Relaxed crystal structures

Cd32AsTe31 (P-43m), no spin, relaxed in r2SCAN+rVV10:
{"group": "P-43m", "cell": {"a": 13.005}, "sites": [["As", "1a", 0, 0, 0], ["Te", "1b", 0.5, 0.5, 0.5], ["Te", "3c", 0, 0.5, 0.5], ["Te", "3d", 0.5, 0, 0], ["Te", "12i", 0.248, 0.248, 0.0019], ["Te", "12i", 0.2496, 0.2496, 0.5003], ["Cd", "4e", 0.1145, 0.1145, 0.1145], ["Cd", "4e", 0.6252, 0.6252, 0.6252], ["Cd", "12i", 0.3741, 0.3741, 0.1246], ["Cd", "12i", 0.1247, 0.1247, 0.6269]]}

Cd32SnTe31 (P-43m), relaxed in r2SCAN+rVV10:
{"group": "P-43m", "cell": {"a": 13.046}, "sites": [["Sn", "1a", 0, 0, 0], ["Te", "1b", 0.5, 0.5, 0.5], ["Te", "3c", 0, 0.5, 0.5], ["Te", "3d", 0.5, 0, 0], ["Te", "12i", 0.2504, 0.2504, 0.0001], ["Te", "12i", 0.25, 0.25, 0.5001], ["Cd", "4e", 0.1243, 0.1243, 0.1243], ["Cd", "4e", 0.625, 0.625, 0.625], ["Cd", "12i", 0.3753, 0.3753, 0.1253], ["Cd", "12i", 0.1249, 0.1249, 0.6252]]}
